Relaxed structures: YOI on arsenene

In the stack, the two sheets are strained by up to about 3% to share a cell.

The stack (As32I22O22Y22), relaxed in r2SCAN+rVV10:
98
Lattice="12.6243 0 0 3.8376 13.6654 0 0 0 25.1948" pbc="T T F"
As 3.394 0.85 6.993
As 6.79 1.709 6.992
As 10.186 2.565 6.993
As 0.96 3.419 6.992
As 4.358 4.269 6.989
As 7.756 5.119 6.985
As 11.152 5.97 6.982
As 1.922 6.826 6.985
As 5.317 7.682 6.99
As 8.712 8.539 6.997
As 12.108 9.393 7.003
As 2.881 10.247 7.006
As 6.277 11.099 7.006
As 9.674 11.953 7.004
As 13.068 12.806 7
As 3.837 13.66 6.995
As 10.677 0.579 8.379
As 1.446 1.431 8.376
As 4.84 2.282 8.379
As 8.238 3.136 8.382
As 11.638 3.99 8.383
As 2.415 4.844 8.38
As 5.813 5.695 8.375
As 9.208 6.545 8.371
As 12.6 7.395 8.374
As 3.368 8.249 8.38
As 6.763 9.105 8.388
As 10.16 9.963 8.393
As 13.557 10.819 8.394
As 4.331 11.678 8.393
As 7.727 12.534 8.39
As 11.122 13.391 8.384
I 2.215 0.787 12.229
I 6.008 2.032 12.225
I 9.794 3.275 12.22
I 13.576 4.516 12.22
I 4.739 5.761 12.227
I 8.532 7.007 12.232
I 12.329 8.253 12.231
I 3.501 9.495 12.225
I 7.292 10.731 12.221
I 11.083 11.967 12.223
I 14.879 13.208 12.228
Y 8.517 0.791 14.127
Y 12.309 2.034 14.128
Y 3.477 3.276 14.128
Y 7.269 4.518 14.128
Y 11.061 5.76 14.128
Y 2.229 7.003 14.127
Y 6.021 8.246 14.128
Y 9.813 9.488 14.128
Y 13.605 10.73 14.128
Y 4.772 11.971 14.127
Y 8.563 13.214 14.127
O 0.311 0.171 15.208
O 6.623 0.17 15.192
O 4.103 1.413 15.208
O 10.414 1.413 15.192
O 1.581 2.655 15.193
O 7.894 2.655 15.208
O 5.373 3.897 15.193
O 11.685 3.897 15.209
O 2.852 5.14 15.208
O 9.165 5.14 15.191
O 6.644 6.381 15.208
O 12.956 6.381 15.191
O 4.124 7.624 15.192
O 10.437 7.624 15.208
O 7.916 8.866 15.193
O 14.229 8.865 15.208
O 5.397 10.11 15.208
O 11.709 10.11 15.194
O 9.189 11.351 15.208
O 15.501 11.35 15.195
O 6.669 12.592 15.193
O 12.981 12.593 15.208
Y 2.206 0.791 16.273
Y 5.998 2.033 16.274
Y 9.789 3.276 16.274
Y 13.581 4.519 16.274
Y 4.749 5.761 16.273
Y 8.541 7.003 16.273
Y 12.333 8.245 16.273
Y 3.5 9.487 16.273
Y 7.292 10.73 16.274
Y 11.084 11.972 16.274
Y 14.876 13.214 16.273
I 8.518 0.792 18.175
I 12.31 2.034 18.176
I 3.477 3.276 18.175
I 7.269 4.518 18.175
I 11.061 5.761 18.175
I 2.228 7.003 18.175
I 6.02 8.245 18.175
I 9.812 9.488 18.175
I 13.604 10.73 18.175
I 4.772 11.972 18.175
I 8.564 13.215 18.175
